Relaxed surfaces of Sc2MoO6 (P42/mnm)

Miller indices refer to the conventional cell with roughly a = 4.8 Å, c = 9.4 Å. A slab's termination, or an adsorbate's site, needn't be the most stable one. Unless it was free, the lattice is the bulk crystal's, which may come from another functional.

A (001) slab (4 Mo, 24 O and 8 Sc atoms), relaxed in r2SCAN+rVV10:
36
Lattice="4.7375 0 0 0 4.7375 0 0 0 31.9452" pbc="T T F"
O 1.437 1.437 7.567
O 3.3 3.3 7.567
Sc 0 0 7.68
Mo 2.369 2.369 8.861
O 3.745 0.992 9.001
O 0.992 3.745 9.001
O 1.47 1.47 10.372
O 3.268 3.268 10.372
Sc 0 0 10.642
Sc 2.369 2.369 12.015
O 3.832 0.906 12.244
O 0.906 3.832 12.244
O 1.358 1.358 13.636
O 3.379 3.379 13.636
Mo 0 0 13.685
O 3.838 0.9 15.091
O 0.9 3.838 15.091
Sc 2.369 2.369 15.158
Sc 0 0 16.788
O 1.469 1.469 16.854
O 3.269 3.269 16.854
O 3.727 1.011 18.31
Mo 2.369 2.369 18.26
O 1.011 3.727 18.31
O 1.463 1.463 19.701
O 3.275 3.275 19.701
Sc 0 0 19.93
Sc 2.369 2.369 21.304
O 3.839 0.899 21.573
O 0.899 3.839 21.573
O 1.377 1.377 22.944
O 3.361 3.361 22.944
Mo 0 0 23.084
Sc 2.369 2.369 24.265
O 3.806 0.931 24.378
O 0.931 3.806 24.378

A (001) slab (6 Mo, 36 O and 12 Sc atoms), relaxed in r2SCAN+rVV10 with the first 24 atoms held:
54
Lattice="4.7375 0 0 0 4.7375 0 0 0 41.2412" pbc="T T F"
O 3.837 0.901 15.072
O 0.901 3.837 15.072
Sc 2.369 2.369 15.199
Sc 0 0 16.746
O 1.468 1.468 16.873
O 3.27 3.27 16.873
O 3.731 1.006 18.297
Mo 2.369 2.369 18.297
O 1.006 3.731 18.297
O 1.468 1.468 19.72
O 3.27 3.27 19.72
Sc 0 0 19.847
Sc 2.369 2.369 21.394
O 3.837 0.901 21.521
O 0.901 3.837 21.521
Mo 0 0 22.945
O 1.363 1.363 22.945
O 3.375 3.375 22.945
O 3.837 0.901 24.368
O 0.901 3.837 24.368
Sc 2.369 2.369 24.495
Sc 0 0 26.042
O 1.468 1.468 26.169
O 3.27 3.27 26.169
O 1.437 1.437 7.567
O 3.3 3.3 7.567
Sc 0 0 7.67
Mo 2.369 2.369 8.862
O 3.747 0.991 8.994
O 0.991 3.747 8.994
O 1.471 1.471 10.372
O 3.266 3.266 10.372
Sc 0 0 10.625
Sc 2.369 2.369 12.027
O 3.832 0.905 12.231
O 0.905 3.832 12.231
O 1.359 1.359 13.642
O 3.379 3.379 13.642
Mo 0 0 13.663
O 3.727 1.01 27.599
Mo 2.369 2.369 27.578
O 1.01 3.727 27.599
O 1.464 1.464 29.01
O 3.274 3.274 29.01
Sc 0 0 29.214
Sc 2.369 2.369 30.616
O 3.84 0.897 30.869
O 0.897 3.84 30.869
O 1.378 1.378 32.247
O 3.36 3.36 32.247
Mo 0 0 32.379
Sc 2.369 2.369 33.571
O 3.806 0.931 33.674
O 0.931 3.806 33.674
